Relaxed crystal structures

Zr3Tc2Ga (P4/mmm), relaxed in r2SCAN:
{"group": "P4/mmm", "cell": {"a": 3.343, "c": 9.671}, "sites": [["Zr", "1a", 0, 0, 0], ["Zr", "2g", 0, 0, 0.3268], ["Tc", "2h", 0.5, 0.5, 0.1712], ["Ga", "1d", 0.5, 0.5, 0.5]]}

Zr3Tc2Ga (P-3m1), relaxed in r2SCAN:
{"group": "P-3m1", "cell": {"a": 4.663, "c": 5.737}, "sites": [["Ga", "1a", 0, 0, 0], ["Zr", "1b", 0, 0, 0.5], ["Tc", "2d", "1/3", "2/3", 0.327], ["Zr", "2d", "1/3", "2/3", 0.8209]]}

Zr2MoRu (Fm-3m), relaxed in r2SCAN:
{"group": "Fm-3m", "cell": {"a": 6.584}, "sites": [["Mo", "4a", 0, 0, 0], ["Ru", "4b", 0.5, 0.5, 0.5], ["Zr", "8c", 0.25, 0.25, 0.25]]}

Zr3MoRuGa (P3m1), relaxed in r2SCAN:
{"group": "P3m1", "cell": {"a": 4.682, "c": 5.756}, "sites": [["Ga", "1a", 0, 0, 0], ["Zr", "1a", 0, 0, 0.4914], ["Mo", "1b", "1/3", "2/3", 0.3112], ["Ru", "1c", "2/3", "1/3", 0.6568], ["Zr", "1b", "1/3", "2/3", 0.8089], ["Zr", "1c", "2/3", "1/3", 0.1617]]}

Zr3Re2Ga (P-3m1), relaxed in r2SCAN:
{"group": "P-3m1", "cell": {"a": 4.674, "c": 5.745}, "sites": [["Ga", "1a", 0, 0, 0], ["Zr", "1b", 0, 0, 0.5], ["Re", "2d", "1/3", "2/3", 0.3267], ["Zr", "2d", "1/3", "2/3", 0.8244]]}
